Relaxed structures from a DFT study of Al(CH3CH(CH2)CH3)3Cl adsorbed on Al/Rh-terminated RhAl(110)

They can include metastable forms and reference structures, such as a clean host or a free molecule. Learned potentials proposed many of the starting structures, and made any amorphous part.

A slab (Al57C12ClH27Rh56), relaxed in rev-vdW-DF2 with the first 56 atoms held:
153
Lattice="14.6469 0 0 -4.8823 12.0831 0 0 0 27.5" pbc="T T F"
Al 3.662 0 6
Al 10.985 0 6
Rh 1.221 0.863 6
Rh 8.544 0.863 6
Al 6.103 1.726 6
Al 13.426 1.726 6
Rh 3.662 2.589 6
Rh 10.985 2.589 6
Al 1.221 3.452 6
Al 8.544 3.452 6
Rh -1.221 4.315 6
Rh 6.103 4.315 6
Al 3.662 5.178 6
Al 10.985 5.178 6
Rh 1.221 6.042 6
Rh 8.544 6.042 6
Al -1.221 6.905 6
Al 6.103 6.905 6
Rh 3.662 7.768 6
Rh 10.985 7.768 6
Al 1.221 8.631 6
Al 8.544 8.631 6
Rh -1.221 9.494 6
Rh 6.103 9.494 6
Al -3.662 10.357 6
Al 3.662 10.357 6
Rh 1.221 11.22 6
Rh 8.544 11.22 6
Al 0 0 8.114
Al 7.323 0 8.114
Rh 4.882 0.863 8.114
Rh 12.206 0.863 8.114
Al 2.441 1.726 8.114
Al 9.765 1.726 8.114
Rh 0 2.589 8.114
Rh 7.323 2.589 8.114
Al 4.882 3.452 8.114
Al 12.206 3.452 8.114
Rh 2.441 4.315 8.114
Rh 9.765 4.315 8.114
Al 0 5.178 8.114
Al 7.323 5.178 8.114
Rh -2.441 6.042 8.114
Rh 4.882 6.042 8.114
Al 2.441 6.905 8.114
Al 9.765 6.905 8.114
Rh 0 7.768 8.114
Rh 7.323 7.768 8.114
Al -2.441 8.631 8.114
Al 4.882 8.631 8.114
Rh 2.441 9.494 8.114
Rh 9.765 9.494 8.114
Al 0 10.357 8.114
Al 7.323 10.357 8.114
Rh -2.441 11.22 8.114
Rh 4.882 11.22 8.114
Rh 1.214 0.877 10.194
Rh 8.547 0.855 10.183
Al 6.104 1.729 10.236
Rh 3.662 2.593 10.179
Rh 10.996 2.576 10.181
Al 8.54 3.458 10.236
Rh -1.205 4.297 10.193
Rh 6.101 4.314 10.183
Al 3.665 5.183 10.24
Al 10.983 5.182 10.235
Rh 1.223 6.04 10.182
Rh 8.541 6.043 10.179
Al -1.221 6.904 10.238
Al 6.102 6.902 10.238
Rh 3.661 7.77 10.182
Rh 10.987 7.767 10.178
Al 1.223 8.631 10.241
Al 8.546 8.621 10.233
Rh -1.22 9.497 10.189
Rh 6.093 9.5 10.182
Al -3.657 10.351 10.24
Al 3.656 10.355 10.249
Rh 1.221 11.222 10.181
Rh 8.535 11.23 10.177
Al -1.219 12.081 10.241
Al 6.097 12.081 10.242
Al 13.427 1.728 10.268
Al 1.219 3.454 10.26
Rh 4.889 0.87 12.242
Rh 7.321 2.588 12.245
Rh 2.453 4.328 12.246
Rh 9.763 4.322 12.236
Rh -2.439 6.038 12.238
Rh 4.888 6.045 12.248
Rh 0.002 7.769 12.248
Rh 7.32 7.757 12.243
Rh 9.764 9.481 12.238
Rh 12.186 0.843 12.294
Rh 0.005 2.566 12.339
Rh 2.437 9.492 12.255
Al 7.339 10.306 12.344
Rh -2.438 11.219 12.263
Rh 4.88 11.222 12.271
Al 9.767 12.05 12.339
Al 7.315 0.002 12.416
Al 2.468 1.736 12.362
Al 9.738 1.766 12.355
Al 4.897 3.461 12.429
Al 12.185 3.476 12.375
Al -0.007 5.2 12.394
Al 7.325 5.175 12.435
Al 2.448 6.914 12.422
Al 9.761 6.898 12.43
Al -2.439 8.614 12.412
Al 4.88 8.62 12.418
Al 0.011 10.354 12.411
H 12.579 0.357 14.154
H 5.31 11.637 14.3
H -2.633 11.448 14.534
H 11.549 1.818 14.748
Cl -0.037 2.689 14.856
C 11.884 0.79 14.956
H 9.635 10.999 15.144
H 2.183 0.974 15.328
H 7.06 10.113 15.317
C 5.837 11.934 15.277
C -2.495 11.988 15.508
H 9.273 1.456 15.606
H -1.433 11.881 15.783
C 6.282 10.62 15.913
H 12.192 3.884 16.029
H 5.433 9.927 16.017
C 9.654 0.555 16.114
C 9.736 11.48 16.143
Al 13.522 1.074 16.183
H 3.92 11.968 16.308
C -3.431 11.413 16.569
H -3.151 10.349 16.699
H 9.16 10.809 16.815
H 6.701 10.8 16.918
H 10.822 3.326 17.025
C 11.747 3.923 17.039
H 10.072 0.87 17.084
H -0.105 4.179 17.136
H 11.469 4.971 17.232
H 1.519 1.118 17.82
C 1.696 0.033 17.909
C 13.047 1.908 17.934
C 12.735 3.409 18.092
C -0.636 4.254 18.098
H 12.151 1.326 18.236
H -0.866 5.317 18.271
H -2.15 11.972 18.252
H 13.828 1.624 18.663
H -3.86 11.729 18.689
H 0.054 3.924 18.89
H 12.253 3.553 19.08

A slab (Al57C12ClH27Rh56), relaxed in rev-vdW-DF2 with the first 56 atoms held:
153
Lattice="14.6469 0 0 -4.8823 12.0831 0 0 0 27.5" pbc="T T F"
Al 3.662 0 6
Al 10.985 0 6
Rh 1.221 0.863 6
Rh 8.544 0.863 6
Al 6.103 1.726 6
Al 13.426 1.726 6
Rh 3.662 2.589 6
Rh 10.985 2.589 6
Al 1.221 3.452 6
Al 8.544 3.452 6
Rh -1.221 4.315 6
Rh 6.103 4.315 6
Al 3.662 5.178 6
Al 10.985 5.178 6
Rh 1.221 6.042 6
Rh 8.544 6.042 6
Al -1.221 6.905 6
Al 6.103 6.905 6
Rh 3.662 7.768 6
Rh 10.985 7.768 6
Al 1.221 8.631 6
Al 8.544 8.631 6
Rh -1.221 9.494 6
Rh 6.103 9.494 6
Al -3.662 10.357 6
Al 3.662 10.357 6
Rh 1.221 11.22 6
Rh 8.544 11.22 6
Al 0 0 8.114
Al 7.323 0 8.114
Rh 4.882 0.863 8.114
Rh 12.206 0.863 8.114
Al 2.441 1.726 8.114
Al 9.765 1.726 8.114
Rh 0 2.589 8.114
Rh 7.323 2.589 8.114
Al 4.882 3.452 8.114
Al 12.206 3.452 8.114
Rh 2.441 4.315 8.114
Rh 9.765 4.315 8.114
Al 0 5.178 8.114
Al 7.323 5.178 8.114
Rh -2.441 6.042 8.114
Rh 4.882 6.042 8.114
Al 2.441 6.905 8.114
Al 9.765 6.905 8.114
Rh 0 7.768 8.114
Rh 7.323 7.768 8.114
Al -2.441 8.631 8.114
Al 4.882 8.631 8.114
Rh 2.441 9.494 8.114
Rh 9.765 9.494 8.114
Al 0 10.357 8.114
Al 7.323 10.357 8.114
Rh -2.441 11.22 8.114
Rh 4.882 11.22 8.114
Al 3.66 0 10.238
Al 10.989 0.009 10.232
Rh 1.222 0.862 10.181
Rh 8.541 0.865 10.175
Al 6.102 1.726 10.235
Al 13.428 1.731 10.238
Rh 3.657 2.591 10.181
Rh 10.987 2.59 10.179
Al 1.216 3.448 10.244
Al 8.548 3.448 10.234
Rh -1.218 4.316 10.182
Rh 6.096 4.328 10.182
Al 3.658 5.176 10.24
Al 10.99 5.173 10.235
Rh 1.22 6.035 10.181
Rh 8.536 6.054 10.183
Al -1.222 6.902 10.235
Rh 3.677 7.762 10.203
Rh 10.979 7.777 10.184
Al 1.215 8.633 10.23
Al 8.543 8.633 10.245
Rh -1.221 9.494 10.178
Rh 6.105 9.48 10.206
Al -3.658 10.359 10.246
Al 3.662 10.357 10.231
Rh 1.215 11.226 10.178
Rh 8.555 11.212 10.187
Al 6.104 6.91 10.263
Rh 4.876 0.863 12.248
Rh 12.214 0.878 12.242
Rh 7.328 2.589 12.24
Rh 9.768 4.311 12.239
Rh -2.441 6.043 12.241
Rh -0.006 7.761 12.243
Rh 2.418 9.51 12.219
Rh -2.434 11.223 12.247
Rh 4.879 11.249 12.219
Rh -0.005 2.589 12.252
Rh 2.437 4.303 12.255
Rh 4.875 6.03 12.286
Al 2.41 6.915 12.335
Rh 7.335 7.778 12.302
Rh 9.766 9.496 12.275
Al 0.002 0.019 12.413
Al 7.31 0.019 12.395
Al 2.432 1.717 12.42
Al 9.773 1.738 12.427
Al 4.9 3.42 12.369
Al 12.207 3.457 12.438
Al -0.014 5.173 12.428
Al 7.344 5.152 12.366
Al 9.785 6.868 12.358
Al -2.418 8.626 12.39
Al -0.006 10.358 12.422
Al 7.316 10.399 12.353
Al 4.866 8.654 12.527
H 4.646 6.383 14.135
H 7.22 8.013 14.271
H 9.629 9.283 14.339
H 3.042 4.566 14.571
H 5.571 4.991 14.941
Cl 4.481 9.062 14.909
C 4.788 5.755 15.093
H 2.244 6.903 15.124
H 8.007 6.668 15.214
H 10.274 7.844 15.216
H 7.473 10.463 15.213
C 7.476 7.632 15.331
C 9.764 8.809 15.358
C 3.453 5.103 15.473
C 2.394 6.123 15.89
H 10.428 9.485 15.92
C 8.391 8.653 16.012
H 1.422 5.634 16.058
Al 5.619 7.323 16.067
H 4.367 3.263 16.212
C 7.731 10.021 16.192
C 3.669 4.043 16.553
H 8.406 10.726 16.701
H 2.718 3.559 16.824
H 2.684 6.637 16.821
H 6.8 9.957 16.773
H 8.593 8.238 17.022
H 4.09 4.497 17.465
H 7.353 5.774 17.733
C 5.272 7.639 18.003
H 4.917 8.677 18.14
H 4.423 6.998 18.308
H 7.266 8.077 18.711
C 6.999 5.947 18.765
H 6.216 5.2 18.975
C 6.452 7.365 18.951
H 7.845 5.743 19.44
C 6.064 7.6 20.416
H 5.695 8.625 20.568
H 5.26 6.907 20.714
H 6.918 7.439 21.093

A slab (Al57C12ClH27Rh56), relaxed in rev-vdW-DF2 with the first 56 atoms held:
153
Lattice="14.6469 0 0 -4.8823 12.0831 0 0 0 27.5" pbc="T T F"
Al 3.662 0 6
Al 10.985 0 6
Rh 1.221 0.863 6
Rh 8.544 0.863 6
Al 6.103 1.726 6
Al 13.426 1.726 6
Rh 3.662 2.589 6
Rh 10.985 2.589 6
Al 1.221 3.452 6
Al 8.544 3.452 6
Rh -1.221 4.315 6
Rh 6.103 4.315 6
Al 3.662 5.178 6
Al 10.985 5.178 6
Rh 1.221 6.042 6
Rh 8.544 6.042 6
Al -1.221 6.905 6
Al 6.103 6.905 6
Rh 3.662 7.768 6
Rh 10.985 7.768 6
Al 1.221 8.631 6
Al 8.544 8.631 6
Rh -1.221 9.494 6
Rh 6.103 9.494 6
Al -3.662 10.357 6
Al 3.662 10.357 6
Rh 1.221 11.22 6
Rh 8.544 11.22 6
Al 0 0 8.114
Al 7.323 0 8.114
Rh 4.882 0.863 8.114
Rh 12.206 0.863 8.114
Al 2.441 1.726 8.114
Al 9.765 1.726 8.114
Rh 0 2.589 8.114
Rh 7.323 2.589 8.114
Al 4.882 3.452 8.114
Al 12.206 3.452 8.114
Rh 2.441 4.315 8.114
Rh 9.765 4.315 8.114
Al 0 5.178 8.114
Al 7.323 5.178 8.114
Rh -2.441 6.042 8.114
Rh 4.882 6.042 8.114
Al 2.441 6.905 8.114
Al 9.765 6.905 8.114
Rh 0 7.768 8.114
Rh 7.323 7.768 8.114
Al -2.441 8.631 8.114
Al 4.882 8.631 8.114
Rh 2.441 9.494 8.114
Rh 9.765 9.494 8.114
Al 0 10.357 8.114
Al 7.323 10.357 8.114
Rh -2.441 11.22 8.114
Rh 4.882 11.22 8.114
Rh 1.216 0.875 10.177
Rh 8.544 0.86 10.181
Al 6.104 1.726 10.239
Rh 3.661 2.595 10.182
Rh 11 2.578 10.212
Al 8.539 3.449 10.233
Al 1.227 3.459 10.24
Rh -1.22 4.301 10.201
Rh 6.103 4.314 10.181
Al 3.669 5.181 10.245
Al 10.986 5.175 10.234
Rh 1.23 6.04 10.181
Rh 8.539 6.046 10.178
Al -1.218 6.911 10.231
Al 6.099 6.903 10.24
Rh 3.663 7.766 10.181
Rh 10.981 7.769 10.176
Al 1.224 8.635 10.238
Al 8.54 8.629 10.235
Rh -1.217 9.492 10.179
Rh 6.1 9.493 10.179
Al -3.655 10.351 10.232
Al 3.659 10.354 10.239
Rh 1.222 11.223 10.182
Rh 8.535 11.227 10.183
Al -1.214 12.08 10.235
Al 6.1 12.082 10.249
Al 13.423 1.728 10.258
Rh 4.885 0.863 12.245
Rh 7.319 2.585 12.247
Rh 9.741 4.323 12.221
Rh -2.445 6.066 12.221
Rh 0.009 7.78 12.243
Rh 7.317 7.765 12.247
Rh 2.439 9.495 12.247
Rh 9.762 9.492 12.235
Rh -2.433 11.217 12.235
Rh 4.872 11.208 12.244
Rh 12.215 0.858 12.301
Rh 0.018 2.599 12.278
Rh 2.454 4.318 12.26
Al -0.003 5.217 12.338
Rh 4.887 6.043 12.252
Al -4.85 12.056 12.331
Al 2.469 1.701 12.369
Al 9.743 1.719 12.383
Al 4.897 3.452 12.422
Al 7.314 5.177 12.426
Al 2.448 6.918 12.423
Al 9.752 6.914 12.396
Al -2.436 8.641 12.419
Al 4.873 8.623 12.426
Al 7.318 10.332 12.388
Al 0.006 10.362 12.436
Al 2.434 12.08 12.432
Al 12.188 3.471 12.537
H -0.241 2.938 14.143
H 12.847 0.808 14.179
H 1.987 3.904 14.531
H 0.815 1.619 14.909
Cl 11.903 3.838 14.935
H 7.591 10.56 14.897
H 11.295 0.781 15.149
C 0.335 2.598 15.082
C 12.386 0.629 15.223
H 0.025 5.365 15.176
H 9.955 11.349 15.156
C 1.377 3.658 15.452
C 7.83 11.296 15.702
C 0.742 4.968 15.916
C 9.315 11.117 16.024
H 2.88 2.214 16.098
Al 13.244 2.25 16.08
H 1.508 5.741 16.083
H 9.536 10.079 16.318
C 2.359 3.105 16.484
H 5.884 10.994 16.645
H 3.117 3.857 16.75
H 0.189 4.823 16.858
C 6.952 10.913 16.896
H 9.623 11.775 16.856
H 7.154 9.878 17.211
H 10.471 2.662 17.28
H 1.83 2.813 17.407
H 11.842 4.896 17.5
H 7.148 11.572 17.756
C 13.206 2.474 18.062
H 13.329 1.44 18.44
C 10.673 2.487 18.35
H -0.517 3.002 18.361
H 10.677 1.399 18.518
C 11.973 4.639 18.563
C 12.001 3.123 18.77
H 9.832 2.913 18.918
H -1.736 5.104 18.908
H 11.144 5.099 19.122
H 12.116 2.949 19.858

A slab (Al57C12ClH27Rh56), relaxed in rev-vdW-DF2 with the first 56 atoms held:
153
Lattice="14.6469 0 0 -4.8823 12.0831 0 0 0 27.5" pbc="T T F"
Al 3.662 0 6
Al 10.985 0 6
Rh 1.221 0.863 6
Rh 8.544 0.863 6
Al 6.103 1.726 6
Al 13.426 1.726 6
Rh 3.662 2.589 6
Rh 10.985 2.589 6
Al 1.221 3.452 6
Al 8.544 3.452 6
Rh -1.221 4.315 6
Rh 6.103 4.315 6
Al 3.662 5.178 6
Al 10.985 5.178 6
Rh 1.221 6.042 6
Rh 8.544 6.042 6
Al -1.221 6.905 6
Al 6.103 6.905 6
Rh 3.662 7.768 6
Rh 10.985 7.768 6
Al 1.221 8.631 6
Al 8.544 8.631 6
Rh -1.221 9.494 6
Rh 6.103 9.494 6
Al -3.662 10.357 6
Al 3.662 10.357 6
Rh 1.221 11.22 6
Rh 8.544 11.22 6
Al 0 0 8.114
Al 7.323 0 8.114
Rh 4.882 0.863 8.114
Rh 12.206 0.863 8.114
Al 2.441 1.726 8.114
Al 9.765 1.726 8.114
Rh 0 2.589 8.114
Rh 7.323 2.589 8.114
Al 4.882 3.452 8.114
Al 12.206 3.452 8.114
Rh 2.441 4.315 8.114
Rh 9.765 4.315 8.114
Al 0 5.178 8.114
Al 7.323 5.178 8.114
Rh -2.441 6.042 8.114
Rh 4.882 6.042 8.114
Al 2.441 6.905 8.114
Al 9.765 6.905 8.114
Rh 0 7.768 8.114
Rh 7.323 7.768 8.114
Al -2.441 8.631 8.114
Al 4.882 8.631 8.114
Rh 2.441 9.494 8.114
Rh 9.765 9.494 8.114
Al 0 10.357 8.114
Al 7.323 10.357 8.114
Rh -2.441 11.22 8.114
Rh 4.882 11.22 8.114
Al 3.666 0.003 10.243
Al 10.979 0.004 10.235
Rh 1.229 0.854 10.182
Rh 8.542 0.862 10.182
Al 6.108 1.729 10.237
Al 13.422 1.732 10.233
Rh 3.665 2.59 10.177
Rh 10.984 2.589 10.179
Al 8.543 3.447 10.237
Al 1.223 3.454 10.234
Rh -1.217 4.315 10.176
Rh 6.102 4.316 10.18
Al 3.663 5.179 10.237
Al 10.982 5.17 10.231
Rh 1.226 6.038 10.178
Rh 8.534 6.049 10.186
Al -1.221 6.908 10.232
Al 6.098 6.902 10.246
Rh 3.661 7.768 10.179
Rh 10.983 7.782 10.205
Al 1.225 8.633 10.232
Al 8.543 8.627 10.245
Rh -1.237 9.506 10.212
Rh 6.109 9.484 10.184
Al 3.662 10.359 10.236
Rh 1.223 11.221 10.177
Rh 8.551 11.207 10.182
Al -3.663 10.354 10.265
Rh 4.897 0.874 12.236
Rh 12.2 0.867 12.237
Rh 0.002 2.591 12.236
Rh 7.328 2.587 12.248
Rh 2.447 4.318 12.247
Rh 9.758 4.301 12.241
Rh 4.873 6.037 12.246
Rh 12.21 6.016 12.219
Rh 0.025 7.755 12.22
Rh 2.445 9.499 12.246
Rh 4.881 11.219 12.241
Al 14.619 0.027 12.345
Al 9.773 6.863 12.35
Rh 7.318 7.763 12.277
Rh 9.745 9.479 12.3
Rh -2.442 11.232 12.299
Al 7.335 0.004 12.433
Al 9.761 1.721 12.438
Al 2.446 1.756 12.378
Al 12.201 3.442 12.423
Al 4.891 3.456 12.424
Al 0.014 5.165 12.394
Al 7.32 5.155 12.409
Al 2.447 6.904 12.424
Al 4.858 8.636 12.392
Al 0.028 10.363 12.365
Al 7.3 10.391 12.366
Al -2.426 8.619 12.515
H -3.008 11.312 14.162
H 7.432 7.916 14.348
H 9.85 9.197 14.273
H 2.379 1.581 14.797
Cl -2.006 8.264 14.884
H -1.341 11.344 14.967
H 9.624 6.729 15.127
C -2.419 11.511 15.138
H 0.038 0.824 15.245
H 9.031 10.503 15.243
H 6.793 9.311 15.294
C 9.586 9.552 15.34
C 7.318 8.348 15.389
C 2.196 0.853 15.626
H 6.676 7.642 15.939
C 8.705 8.498 16.013
C 0.744 1.059 16.059
C 9.39 7.136 16.127
Al -3.214 9.906 16.076
H 4.219 1.134 16.396
H 0.564 2.105 16.353
H 8.741 6.403 16.631
C 3.176 1.236 16.736
H 10.338 7.194 16.681
H 0.493 0.418 16.923
H 8.53 8.877 17.043
H 3.018 2.279 17.05
H -0.348 9.504 17.055
H -1.671 7.271 17.441
H 3.043 0.592 17.619
C -3.01 9.704 18.05
C -0.462 9.701 18.134
H -0.454 10.792 18.279
H 10.741 9.172 18.424
H -3.114 10.741 18.427
C -1.731 7.553 18.504
H 0.425 9.288 18.64
C -1.75 9.074 18.675
H -2.639 7.095 18.924
H -0.862 7.109 19.014
H -1.776 9.273 19.765
